Relaxed structures: Fm-3m Co2MnSi(111) on P213 RhSi(111)

3 cells of Co2MnSi(111) on 1 of RhSi(111), with [11-2] along [10-1]; the film is strained by −3.1% and −3.1% in the plane and +3.4% along its normal. The learned potential PET-MAD placed the film on the substrate, for up to three pairs of terminations. DFT then relaxed up to 6 Å on each side of the interface, with the rest of the substrate held and the rest of the film rigid, and the same atoms of each slab alone.

The interface (24 Co, 12 Mn, 20 Rh and 32 Si atoms), relaxed in r2SCAN+rVV10:
88
Lattice="6.6151 0 0 -3.3075 5.7288 0 0 0 40.32" pbc="T T F"
Si -1.124 2.373 7.354
Si 1.82 3.573 7.358
Si -0.687 5.526 7.355
Rh 4.865 0.188 7.994
Rh 1.035 1.43 7.993
Rh 4.032 4.125 7.992
Si 3.309 1.914 8.77
Rh 0.004 3.819 9.163
Si -0.604 1.552 9.87
Si 2.268 4.43 9.866
Si -1.657 5.477 9.871
Rh 3.97 0.397 10.694
Rh 1.666 2.093 10.693
Rh 4.286 3.241 10.694
Si -0.001 3.82 11.583
Rh 0.001 0 11.744
Si 2.263 0.603 12.547
Si 4.961 1.658 12.547
Si 2.699 3.468 12.547
Rh 0.64 2.279 13.388
Rh -1.654 4.035 13.388
Rh 1.014 5.144 13.388
Si 0 0 14.254
Rh 3.308 1.909 14.432
Si -1.052 2.502 15.242
Si 1.665 3.566 15.242
Si -0.615 5.387 15.243
Rh 4.958 0.209 16.074
Rh 1.009 1.329 16.075
Rh 3.952 4.188 16.075
Si 3.307 1.909 16.98
Rh 0 3.818 17.082
Si -1.601 5.487 17.95
Si -0.644 1.596 17.951
Si 2.246 4.37 17.951
Rh 4.012 0.332 18.735
Rh 1.59 2.087 18.737
Rh 4.322 3.305 18.738
Rh -3.307 5.727 19.748
Si -0.001 3.818 19.773
Mn 2.328 0.232 20.642
Mn 5.25 1.895 20.642
Mn 2.345 3.596 20.642
Co 0.963 1.919 21.519
Co -2.125 3.931 21.518
Co 1.161 5.601 21.52
Si 3.308 1.909 22.336
Si 0 3.817 22.441
Si 3.308 5.726 22.389
Co 2.213 0.016 23.14
Co 5.493 1.903 23.141
Co 2.217 3.8 23.14
Mn 1.092 1.906 23.977
Mn -2.201 3.826 23.977
Mn 1.108 5.717 23.977
Co 3.307 1.907 24.801
Co 0 3.815 24.833
Co 3.307 5.726 24.825
Si 2.206 0.002 25.625
Si 5.505 1.905 25.626
Si 2.209 3.811 25.625
Co 1.102 1.906 26.425
Co 4.409 3.816 26.425
Co 1.102 5.725 26.425
Mn 3.307 1.906 27.256
Mn -0.001 3.816 27.256
Mn 3.307 5.725 27.256
Co 5.512 1.906 28.088
Co 2.204 3.816 28.088
Co -1.104 5.725 28.088
Si 1.102 1.906 28.92
Si 4.409 3.816 28.92
Si 1.102 5.725 28.92
Co 3.307 1.906 29.752
Co -0.001 3.816 29.752
Co 3.307 5.725 29.752
Mn 5.512 1.906 30.583
Mn 2.204 3.816 30.583
Mn -1.104 5.725 30.583
Co 1.102 1.906 31.415
Co 4.409 3.816 31.415
Co 1.102 5.725 31.415
Si 3.307 1.906 32.246
Si -0.001 3.816 32.246
Si 3.307 5.725 32.246
Co 5.512 1.906 33.078
Co 2.204 3.816 33.078
Co -1.104 5.725 33.078

The strained slab of Fm-3m Co2MnSi(111) alone (24 Co, 12 Mn and 12 Si atoms), relaxed in r2SCAN+rVV10:
48
Lattice="6.6151 0 0 -3.3075 5.7288 0 0 0 25.6" pbc="T T F"
Mn 2.203 0.001 6.492
Mn 5.51 1.91 6.492
Mn 2.203 3.82 6.492
Co 4.408 0 7.535
Co 1.1 1.91 7.535
Co 4.408 3.82 7.535
Si 6.612 0 8.327
Si 3.305 1.909 8.327
Si -0.003 3.819 8.327
Co 2.202 0 9.085
Co 5.51 1.909 9.085
Co 2.202 3.819 9.085
Mn 1.099 1.909 9.948
Mn 4.407 3.818 9.949
Mn 1.099 5.728 9.948
Co 3.304 1.908 10.784
Co -0.004 3.817 10.784
Co 3.304 5.727 10.784
Si 5.509 1.907 11.575
Si 2.201 3.817 11.575
Si -1.106 5.727 11.575
Co 1.099 1.907 12.384
Co 4.406 3.817 12.384
Co 1.099 5.727 12.384
Mn 3.304 1.907 13.216
Mn -0.004 3.817 13.216
Mn 3.304 5.727 13.216
Co 5.509 1.907 14.047
Co 2.201 3.817 14.047
Co -1.106 5.727 14.047
Si 1.099 1.907 14.879
Si 4.406 3.817 14.879
Si 1.099 5.727 14.879
Co 3.304 1.907 15.711
Co -0.004 3.817 15.711
Co 3.304 5.727 15.711
Mn 5.509 1.907 16.543
Mn 2.201 3.817 16.543
Mn -1.106 5.727 16.543
Co 1.099 1.907 17.374
Co 4.406 3.817 17.374
Co 1.099 5.727 17.374
Si 3.304 1.907 18.206
Si -0.004 3.817 18.206
Si 3.304 5.727 18.206
Co 5.509 1.907 19.038
Co 2.201 3.817 19.038
Co -1.106 5.727 19.038

The interface (24 Co, 12 Mn, 20 Rh and 32 Si atoms), relaxed in r2SCAN+rVV10:
88
Lattice="6.6151 0 0 -3.3075 5.7288 0 0 0 40.32" pbc="T T F"
Rh 3.308 1.911 7.032
Si -1.108 2.399 7.632
Si 1.789 3.571 7.639
Si -0.672 5.495 7.635
Rh 4.938 0.065 8.415
Rh 0.893 1.427 8.412
Rh 4.099 4.249 8.414
Si 3.306 1.915 9.323
Rh 0.003 3.818 9.612
Si -0.61 1.548 10.258
Si 2.274 4.428 10.258
Si -1.659 5.486 10.259
Rh 3.974 0.408 11.124
Rh 1.67 2.084 11.124
Rh 4.276 3.241 11.124
Si -0.001 3.82 12.001
Rh 0 0 12.157
Si 2.263 0.603 12.972
Si 4.961 1.658 12.972
Si 2.699 3.468 12.972
Rh 0.64 2.279 13.812
Rh -1.654 4.035 13.812
Rh 1.014 5.144 13.812
Si 0.001 0 14.679
Rh 3.307 1.909 14.866
Si -1.054 2.498 15.652
Si 1.669 3.566 15.653
Si -0.617 5.391 15.653
Rh 4.957 0.22 16.508
Rh 1.021 1.325 16.51
Rh 3.943 4.182 16.508
Si 3.307 1.909 17.454
Rh -0.001 3.818 17.461
Si -0.687 1.637 18.319
Si 2.232 4.315 18.319
Si -1.548 5.503 18.32
Rh 4.07 0.255 19.196
Rh 1.492 2.077 19.2
Rh 4.356 3.394 19.196
Si -0.001 3.82 20.257
Mn 1.875 0.094 20.861
Mn 5.592 1.576 20.859
Mn 2.452 4.055 20.863
Co 1.09 2.095 21.882
Co -2.036 3.733 21.879
Co 0.946 5.624 21.88
Si 6.614 0.001 22.625
Si 3.307 1.909 22.626
Si 0 3.818 22.913
Co 2.173 0.027 23.456
Co 5.504 1.868 23.459
Co 2.244 3.831 23.456
Mn 1.104 1.922 24.317
Mn -2.195 3.81 24.316
Mn 1.089 5.722 24.317
Co 3.307 1.908 25.145
Co 3.306 5.728 25.131
Co -0.001 3.818 25.209
Si 2.194 0.008 25.961
Si 5.507 1.895 25.962
Si 2.217 3.82 25.961
Co 1.101 1.908 26.765
Co 4.409 3.817 26.765
Co 1.101 5.727 26.765
Mn 3.306 1.908 27.597
Mn -0.001 3.817 27.597
Mn 3.306 5.727 27.597
Co 5.511 1.908 28.428
Co 2.204 3.817 28.428
Co -1.104 5.727 28.428
Si 1.101 1.908 29.26
Si 4.409 3.817 29.26
Si 1.101 5.727 29.26
Co 3.306 1.908 30.092
Co -0.001 3.817 30.092
Co 3.306 5.727 30.092
Mn 5.511 1.908 30.923
Mn 2.204 3.817 30.923
Mn -1.104 5.727 30.923
Co 1.101 1.908 31.755
Co 4.409 3.817 31.755
Co 1.101 5.727 31.755
Si 3.306 1.908 32.587
Si -0.001 3.817 32.587
Si 3.306 5.727 32.587
Co 5.511 1.908 33.418
Co 2.204 3.817 33.418
Co -1.104 5.727 33.418

The interface (24 Co, 12 Mn, 20 Rh and 32 Si atoms), relaxed in r2SCAN+rVV10:
88
Lattice="6.6151 0 0 -3.3075 5.7288 0 0 0 40.32" pbc="T T F"
Si -1.124 2.373 7.368
Si 1.82 3.573 7.372
Si -0.687 5.526 7.369
Rh 4.865 0.188 8.008
Rh 1.035 1.43 8.007
Rh 4.032 4.125 8.006
Si 3.309 1.914 8.783
Rh 0.004 3.819 9.177
Si -0.604 1.552 9.884
Si 2.268 4.43 9.88
Si -1.657 5.477 9.885
Rh 3.97 0.397 10.708
Rh 1.666 2.093 10.707
Rh 4.286 3.241 10.707
Si -0.001 3.82 11.597
Rh 0.001 0 11.758
Si 2.263 0.603 12.561
Si 4.961 1.658 12.561
Si 2.699 3.468 12.561
Rh 0.64 2.279 13.401
Rh -1.654 4.035 13.401
Rh 1.014 5.144 13.401
Si 0 0 14.267
Rh 3.308 1.908 14.439
Si -1.05 2.502 15.257
Si 1.665 3.567 15.258
Si -0.616 5.386 15.258
Rh 4.953 0.208 16.09
Rh 1.011 1.334 16.089
Rh 3.956 4.184 16.091
Si 3.307 1.909 16.981
Rh 0 3.818 17.123
Si -0.646 1.605 17.961
Si 2.238 4.364 17.963
Si -1.594 5.484 17.961
Rh 4.01 0.354 18.765
Rh 1.608 2.076 18.765
Rh 4.304 3.297 18.766
Rh 3.304 5.726 19.651
Si 0.001 3.818 19.814
Co 2.254 0.04 20.573
Co 5.45 1.93 20.572
Co 2.217 3.751 20.572
Mn 1.088 1.888 21.41
Mn -2.215 3.838 21.408
Mn 1.124 5.723 21.406
Co -0.001 3.816 22.243
Co 3.307 1.906 22.262
Co 3.306 5.725 22.296
Si 2.217 0.007 23.04
Si 5.497 1.913 23.041
Si 2.206 3.8 23.041
Co 1.093 1.905 23.858
Co -2.203 3.824 23.857
Co 1.107 5.719 23.856
Mn 3.307 1.906 24.685
Mn -0.001 3.816 24.691
Mn 3.306 5.725 24.7
Co 5.51 1.906 25.519
Co 2.204 3.815 25.52
Co -1.103 5.726 25.519
Si 1.101 1.905 26.307
Si 4.408 3.815 26.307
Si 1.101 5.725 26.307
Co 3.306 1.905 27.139
Co -0.002 3.815 27.139
Co 3.306 5.725 27.139
Mn 5.511 1.905 27.971
Mn 2.203 3.815 27.971
Mn -1.104 5.725 27.971
Co 1.101 1.905 28.802
Co 4.408 3.815 28.802
Co 1.101 5.725 28.802
Si 3.306 1.905 29.634
Si -0.002 3.815 29.634
Si 3.306 5.725 29.634
Co 5.511 1.905 30.466
Co 2.203 3.815 30.466
Co -1.104 5.725 30.466
Mn 1.101 1.905 31.297
Mn 4.408 3.815 31.297
Mn 1.101 5.725 31.297
Co 3.306 1.905 32.129
Co -0.002 3.815 32.129
Co 3.306 5.725 32.129
Si 5.511 1.905 32.961
Si 2.203 3.815 32.961
Si -1.104 5.725 32.961

The strained slab of Fm-3m Co2MnSi(111) alone (24 Co, 12 Mn and 12 Si atoms), relaxed in r2SCAN+rVV10:
48
Lattice="6.6151 0 0 -3.3075 5.7288 0 0 0 25.6" pbc="T T F"
Co 5.507 1.902 6.685
Co 2.199 3.811 6.685
Co -1.108 5.721 6.685
Mn 1.096 1.901 7.518
Mn 4.404 3.811 7.518
Mn 1.096 5.721 7.518
Co 3.301 1.901 8.324
Co -0.006 3.811 8.324
Co 3.301 5.721 8.324
Si 5.507 1.902 9.101
Si 2.199 3.812 9.101
Si -1.108 5.721 9.101
Co 1.097 1.902 9.952
Co 4.404 3.812 9.952
Co 1.097 5.721 9.952
Mn 3.302 1.902 10.761
Mn -0.006 3.812 10.761
Mn 3.302 5.721 10.761
Co 5.507 1.903 11.596
Co 2.2 3.812 11.596
Co -1.108 5.722 11.596
Si 1.097 1.902 12.384
Si 4.405 3.812 12.384
Si 1.097 5.722 12.384
Co 3.302 1.902 13.216
Co -0.006 3.812 13.216
Co 3.302 5.722 13.216
Mn 5.507 1.902 14.047
Mn 2.199 3.812 14.047
Mn -1.108 5.722 14.047
Co 1.097 1.902 14.879
Co 4.405 3.812 14.879
Co 1.097 5.722 14.879
Si 3.302 1.902 15.711
Si -0.006 3.812 15.711
Si 3.302 5.722 15.711
Co 5.507 1.902 16.543
Co 2.199 3.812 16.543
Co -1.108 5.722 16.543
Mn 1.097 1.902 17.374
Mn 4.405 3.812 17.374
Mn 1.097 5.722 17.374
Co 3.302 1.902 18.206
Co -0.006 3.812 18.206
Co 3.302 5.722 18.206
Si 5.507 1.902 19.038
Si 2.199 3.812 19.038
Si -1.108 5.722 19.038
